Relaxed structures: Sb3Ti on amorphous HfSiO4

The learned potential PET-MAD made the oxide and the electrode by melting and quenching. DFT then relaxed the atoms toward forces of 0.1 eV/Å.

A periodic stack of oxide and electrode (Hf19O76Sb35Si19Ti11), relaxed in r2SCAN:
160
Lattice="10.5 0 0 0 10.5 0 0 0 27.077" pbc="T T T"
O 5.773 3.506 0.33
O 7.765 5.095 0.32
Si 6.901 6.489 0.284
O 3.755 8.073 0.327
Si 4.185 3.837 0.358
Si 3.375 9.651 0.372
Si 7.391 3.52 0.471
O 3.696 5.381 0.61
O 7.833 7.731 0.668
O 0.545 5.744 0.967
Si 0.301 9.984 0.998
O 7.19 10.445 1.038
O 4.443 0.004 1.246
O 1.969 9.988 1.227
Si 4.144 6.801 1.319
O 5.743 6.556 1.438
O 3.675 3.009 1.681
O 8.074 2.975 1.827
O 10.095 8.775 1.751
O 0.04 0.827 1.874
Si 5.866 0.089 2.021
Hf 8.178 8.803 2.27
O 0.911 2.969 2.398
Hf 0.836 4.93 2.723
O 3.417 7.139 2.699
O 6.066 9.242 2.95
Hf 1.83 1.057 2.998
O 5.872 1.357 2.978
Hf 9.456 2.25 2.986
Si 3.76 3.477 3.227
O 2.753 4.71 3.442
O 8.627 0.141 3.471
O 7.986 7.493 3.72
O 5.198 3.79 3.89
O 9.786 4.175 3.904
O 3.324 2.094 4.007
O 2.089 9.902 4.007
O 0.999 6.405 4.135
O 0.498 1.485 4.476
O 5.363 6.636 4.487
Hf 3.228 6.581 4.661
O 8.33 2.247 4.816
Hf 5.354 1.673 4.897
Hf 5.672 8.737 4.939
Si 8.271 0.592 4.991
Si 8.082 7.092 5.284
O 6.779 0.15 5.369
O 4.355 0.028 5.48
Hf 5.612 4.892 5.609
O 7.771 5.497 5.615
Si 0.441 6.758 5.639
O 9.563 7.574 5.71
O 3.995 8.138 5.789
Hf 2.581 9.595 5.834
Hf 9.298 4 5.869
O 3.735 5.175 5.94
O 9.397 0.194 6.077
Si 0.22 1.174 6.094
O 1.681 7.692 6.073
O 7.047 8.002 6.117
O 5.899 3.001 6.234
O 0.133 5.348 6.356
O 10.351 2.585 6.744
O 1.448 0.414 6.776
Sb 8.283 8.609 8.695
Sb 5.911 6.002 8.873
Sb 8.172 3.883 9.075
Sb 0.531 7.671 9.406
Sb 5.66 1.384 9.482
Sb 4.084 4.008 9.846
Sb 4.122 8.369 9.849
Sb 0.385 4.588 9.931
Sb 1.094 0.281 10.037
Sb 8.728 0.928 9.963
Ti 8.338 6.461 10.355
Ti 6.396 3.497 11.415
Ti 9.627 9.058 11.439
Sb 6.932 8.585 11.492
Sb 2.773 6.462 11.749
Ti 5.435 6.189 11.753
Sb 4.23 1.012 11.886
Ti 9.298 3.282 11.866
Ti 7.085 0.746 12.232
Ti 0.057 6.567 12.245
Sb 1.721 9.206 12.467
Sb 7.99 5.522 12.845
Ti 4.523 8.783 12.754
Sb 9.858 0.829 13.097
Sb 4.663 4.248 13.612
Sb 0.887 4.28 13.663
Sb 7.61 2.809 14.127
Ti 5.167 1.697 14.354
Sb 5.947 6.867 14.621
Sb 9.879 7.885 14.663
Sb 6.755 9.899 14.767
Sb 2.579 0.556 15.235
Sb 3.257 7.934 15.244
Ti 1.291 6.143 15.794
Sb 9.959 0.064 15.887
Sb 10.275 3.724 16.39
Sb 2.807 4.069 16.638
Ti 4.727 9.89 16.648
Sb 9.082 6.355 17.065
Sb 5.476 2.105 17.324
Sb 0.844 7.884 17.897
Sb 2.955 1.038 18.22
Sb 5.066 7.441 18.201
Sb 6.897 10.357 18.442
Sb 2.658 5.916 18.837
Sb 4.559 9.652 19.837
O 10.041 4.031 20.075
O 9.824 6.709 20.706
O 0.206 1.14 20.925
O 2.57 2.384 20.872
Si 9.252 5.164 20.914
O 7.673 5.026 21.083
Hf 0.722 3.002 21.335
O 4.566 3.755 21.841
O 8.358 0.296 21.877
Si 9.854 0.772 22.237
O 6.758 2.366 22.225
Si 3.423 2.727 22.213
Si 0 6.739 22.217
Hf 6.382 4.307 22.448
O 10.124 5.09 22.406
O 1.569 6.983 22.431
Si 7.152 0.924 22.766
O 9.881 2.363 22.87
O 5.964 10.361 22.916
O 2.109 3.528 22.958
O 9.655 7.72 23.164
O 3.784 1.569 23.309
O 0.007 10.323 23.332
O 5.216 5.599 23.603
O 2.591 9.433 23.647
O 7.16 7.323 23.675
O 7.651 4.265 24.027
Hf 2.59 7.417 24.076
Hf 4.408 10.309 24.146
O 7.899 1.256 24.247
O 4.6 8.02 24.306
Si 5.785 6.865 24.391
Si 8.561 7.756 24.368
Hf 8.967 3.089 24.614
Hf 1.12 10.222 24.928
Hf 1.892 3.492 24.95
O 2.078 5.647 25.05
O 1.097 1.708 25.102
O 8.286 9.171 25.088
O 1.208 8.015 25.419
O 0.002 4.199 25.455
O 9.128 6.709 25.464
O 5.731 0.099 25.651
Hf 7.571 0.232 26.011
O 6.109 6.614 25.96
O 3.083 10.24 25.984
O 3.444 3.282 26.138
Hf 0.388 6.177 26.129
O 8.033 2.5 26.412
O 10.34 10.212 26.569

A periodic stack of oxide and electrode (Hf19O76Sb35Si19Ti11), relaxed in r2SCAN:
160
Lattice="10.5 0 0 0 10.5 0 0 0 26.9175" pbc="T T T"
O 6.66 1.816 0.071
O 9.436 8.815 0.102
Hf 6.413 3.896 0.178
O 5.889 7.565 0.303
O 9.844 1.174 0.355
O 4.73 5.091 0.814
O 2.47 9.178 0.838
Si 5.844 0.647 0.859
O 6.817 9.869 0.945
Hf 3.007 0.775 1.3
O 0.773 4.424 1.316
O 9.649 6.666 1.348
O 2.696 6.799 1.309
O 3.253 2.686 1.438
Hf 2.706 4.578 1.525
Si 6.237 8.452 1.583
O 7.216 4.71 1.934
Si 10.032 1.299 1.977
O 5.103 0.934 2.246
Hf 9.592 4.684 2.263
O 1.137 1.095 2.407
O 4.889 8.769 2.4
O 9.45 2.705 2.505
O 7.425 7.888 2.454
Hf 9.262 8.538 2.511
O 9.279 10.487 2.537
Hf 2.831 8.159 2.811
O 3.055 10.201 3.199
O 0.853 8.342 3.302
Si 6.462 4.98 3.401
O 2.792 4.764 3.455
O 5.433 6.244 3.473
O 5.754 3.586 3.789
O 10.329 5.474 3.881
Hf 5.146 10.309 4.099
O 7.656 5.367 4.418
Hf 1.947 0.863 4.465
O 3.461 7.472 4.533
O 9.164 8.544 4.481
O 1.665 2.74 4.705
O 6.468 1.005 4.797
Si 5.044 7.153 4.815
Si 2.483 4.119 4.908
Si 0.222 8.594 4.868
O 5.723 8.617 4.948
O 3.886 1.075 5.134
O 0.849 9.997 5.358
Hf 5.479 2.575 5.465
Si 0.155 5.744 5.461
O 3.859 3.919 5.758
O 1.54 5.021 5.835
O 0.531 7.312 5.77
O 5.512 6.288 6.117
O 9.458 5.23 6.387
Hf 7.513 5.527 6.397
O 6.546 3.867 6.598
Ti 4.579 4.802 7.476
Sb 2.603 6.442 8.372
Sb 2.344 2.645 8.642
Sb 5.902 8.834 8.571
Sb 2.812 9.438 8.643
Sb 10.322 9.773 8.639
Sb 8.706 7.427 8.719
Sb 5.172 2.374 8.791
Sb 5.929 6.002 9.676
Sb 0.241 4.646 10.254
Ti 0.946 7.485 10.298
Ti 3.481 4.682 10.357
Sb 6.171 0.149 10.729
Ti 3.445 1.228 10.893
Ti 4.137 8.552 10.989
Ti 8.509 6.312 11.236
Sb 9.721 0.045 11.308
Sb 7.9 3.567 11.744
Sb 0.942 2.33 12.012
Sb 4.762 3.082 12.399
Ti 5.702 5.704 12.42
Sb 2.816 6.429 12.412
Sb 6.616 8.351 12.598
Sb 10.265 8.05 12.689
Sb 2.918 10.098 13.022
Ti 5.499 0.437 13.606
Sb 8.317 5.488 13.922
Ti 4.32 7.972 14.086
Ti 9.841 3.18 14.244
Sb 8.192 0.926 14.32
Ti 6.559 3.289 14.403
Sb 0.961 5.412 15.125
Sb 5.079 5.533 15.288
Sb 1.624 1.861 15.485
Sb 0.827 9.645 16.084
Sb 4.609 2.055 16.157
Sb 5.131 9.695 16.182
Sb 8.849 7.238 16.424
Sb 2.935 7.796 16.591
Sb 7.944 2.659 16.805
Sb 0.262 3.62 17.264
Sb 7.937 9.884 17.536
Sb 6.812 5.66 17.665
Sb 0.084 10.105 18.789
Sb 10.091 7.289 19.074
Sb 7.343 7.878 19.576
O 2.594 2.713 20.22
O 5.212 3.799 20.324
O 4.772 1.171 20.528
O 3.642 9.033 20.541
Si 4.145 2.648 20.625
O 7.927 3.241 21.318
O 2.208 6.696 21.329
Si 3.441 7.734 21.417
O 4.831 6.896 21.539
Hf 4.289 10.372 21.912
O 10.4 2.298 22.029
Hf 1.759 2.394 21.995
Hf 6.259 3.811 22.002
O 2.265 0.466 22.45
O 4.027 2.795 22.371
O 8.463 0.1 22.481
O 7.072 5.842 22.537
O 6.036 9.624 22.48
Hf 8.62 2.038 22.71
O 1.916 4.359 22.683
Si 1.634 5.942 22.654
O 0.122 6.357 22.918
Si 5.611 6.474 22.881
O 3.265 8.489 22.923
Si 7.462 9.582 23.227
O 6.521 2.226 23.293
O 4.972 5.02 23.272
O 8.107 8.126 23.438
Hf 8.827 6.288 23.676
O 2.68 6.273 23.924
O 8.778 4.191 23.967
O 4.247 0.38 24.051
O 5.194 7.444 24.113
O 2.117 2.324 24.22
Hf 3.584 3.961 24.172
Si 3.556 7.636 24.363
Hf 2.176 0.136 24.464
O 0.248 10.282 24.745
O 7.279 10.223 24.801
Hf 5.752 1.25 24.919
O 8.749 1.872 24.868
Si 9.125 3.394 25.347
O 2.738 8.759 25.288
O 4.996 3.065 25.352
O 9.144 6.537 25.579
O 0.192 3.38 25.655
Si 1.641 2.771 25.78
O 6.179 5.437 25.785
Hf 9.193 0.011 25.867
O 2.608 4.048 26.016
O 3.733 6.883 26.021
O 1.991 1.286 26.378
O 0.993 7.261 26.369
O 8.341 3.928 26.631
O 4.604 0.422 26.737
Si 5.144 6.279 26.68
Si 9.925 7.261 26.772
Si 2.437 7.814 26.849

A periodic stack of oxide and electrode (Hf19O76Sb35Si19Ti11), relaxed in r2SCAN:
160
Lattice="10.5 0 0 0 10.5 0 0 0 27.8768" pbc="T T T"
O 9.344 3.423 0.039
O 3.96 9.82 0.025
Si 8.986 8.758 0.319
O 1.986 3.124 0.504
Hf 7.586 4.042 0.638
O 8.702 10.358 0.577
O 1.351 0.336 0.711
O 5.628 7.468 0.767
O 4.364 1.677 1.077
Hf 0.172 4.284 1.133
O 2.704 7.755 1.297
O 7.195 2.024 1.56
Si 7.686 0.446 1.678
O 8.84 7.91 1.683
Hf 4.797 8.884 1.839
O 6.347 10.061 1.828
Hf 2.212 1.636 1.86
O 5.851 4.373 1.941
O 8.854 4.984 1.966
O 0.718 6.131 2.428
O 0.441 2.694 2.457
Si 1.985 7.149 2.63
O 3.244 10.191 2.557
Hf 5.396 2.467 2.728
O 8.562 0.327 3.094
Hf 9.178 6.652 3.124
O 3.409 2.821 3.236
O 1.344 8.505 3.38
Hf 5.417 5.686 3.517
O 3.141 6.467 3.589
O 5.209 7.949 3.582
O 7.253 6.329 3.763
Si 2.231 9.849 3.783
O 1.51 0.833 3.86
O 5.438 0.986 3.98
Hf 10.042 1.961 4.169
O 8.794 8.344 4.32
O 8.289 2.791 4.356
O 5.865 3.78 4.424
Si 8.632 9.944 4.511
O 9.816 5.738 4.992
Hf 2.684 2.597 5.117
O 3.07 9.471 5.076
O 9.771 0.282 5.247
O 0.68 3.113 5.313
Hf 6.799 7.804 5.316
O 7.219 9.876 5.307
Si 7.105 3.21 5.394
O 5.25 6.272 5.461
Hf 3.689 7.583 5.453
Hf 5.382 0.4 5.839
O 2.881 4.337 5.871
Hf 1.082 5.218 6.085
O 3.706 1.41 6.219
O 6.582 1.975 6.275
O 7.761 4.393 6.283
O 2.04 6.904 6.277
O 5.216 8.757 6.275
Si 8.846 5.588 6.401
O 8.001 6.943 6.617
O 10.087 5.248 7.402
Sb 4.76 3.302 8.642
Sb 1.896 2.645 8.884
Sb 5.314 0.431 9.129
Sb 2.478 10.377 9.343
Sb 7.257 5.136 9.548
Sb 5.967 8.002 9.818
Sb 3.976 5.365 10.544
Sb 8.996 2.834 10.603
Sb 9.564 10.491 10.774
Ti 3.672 1.901 11.07
Sb 9.133 6.614 11.247
Ti 6.166 3.36 11.478
Sb 1.738 3.732 11.722
Ti 7.491 8.835 12.034
Ti 6.374 6.005 12.108
Sb 4.226 7.973 12.082
Sb 5.896 0.632 12.157
Sb 1.573 0.232 12.279
Ti 9.831 4.354 12.812
Ti 8.403 1.508 13.117
Sb 4.118 3.856 13.357
Sb 7.345 4.053 14.012
Ti 8.431 6.746 13.996
Sb 0.776 6.335 14.132
Sb 9.048 9.432 14.185
Sb 5.975 7.939 14.321
Sb 0.32 2.134 14.384
Sb 6.539 0.814 15.3
Ti 9.681 4.317 15.742
Sb 4.256 2.49 15.91
Ti 10.183 7.909 16.124
Ti 9.426 0.566 16.334
Sb 1.681 9.982 16.357
Sb 4.623 5.823 16.484
Ti 6.72 3.664 16.741
Sb 1.457 5.477 16.837
Sb 7.96 6.268 16.794
Sb 5.633 8.377 17.93
Sb 9.285 2.977 18.056
Sb 7.095 1.168 18.154
Sb 8.899 9.163 18.441
Sb 1.28 7.924 18.508
Sb 0.585 0.638 18.738
Sb 4.968 4.303 18.833
Sb 3.665 8.717 19.95
Sb 5.66 6.714 20.205
O 0.561 4.627 20.829
O 8.978 6.601 21.043
O 8.5 4.021 21.211
O 3.01 3.284 21.379
Si 9.625 5.168 21.429
O 7.554 9.493 21.406
O 5.434 0.666 21.921
O 6.018 3.516 21.931
Si 1.787 4.24 21.86
O 7.889 1.613 21.968
Si 7.004 0.271 22.227
Si 7.586 3.18 22.235
Hf 7.862 7.759 22.276
Hf 4.521 2.394 22.417
O 2.343 5.675 22.404
O 9.89 5.248 23.009
O 1.144 3.418 23.136
O 2.22 8.229 23.149
O 6.27 7.272 23.379
O 2.516 1.282 23.721
Si 2.326 6.695 23.655
O 7.908 3.561 23.788
O 9.187 7.618 23.762
O 7.286 10.289 23.776
O 3.615 3.526 24.069
O 5.595 2.015 24.221
Si 2.13 2.795 24.23
Hf 2.686 9.822 24.203
Si 9.896 6.247 24.258
O 3.796 6.54 24.4
O 1.002 6.403 24.621
Si 5.409 6.675 24.59
O 4.546 9.632 24.587
O 6.049 5.115 24.783
Hf 5.974 0.294 25.127
Si 7.601 4.446 25.103
O 8.84 5.481 25.311
O 1.628 3.067 25.734
Hf 4.935 3.395 25.659
O 1.939 9.474 25.881
O 5.721 7.374 26.007
O 6.995 3.466 26.307
O 4.196 1.612 26.351
O 3.666 4.409 26.755
Si 2.12 4.007 27.002
O 6.211 0.438 27.12
O 7.811 8.255 27.187
O 1.093 5.167 27.428
Si 6.592 7.194 27.379
Si 4.697 0.744 27.645
O 7.176 5.712 27.558
O 10.477 8.517 27.663
Hf 1.827 9.158 27.803
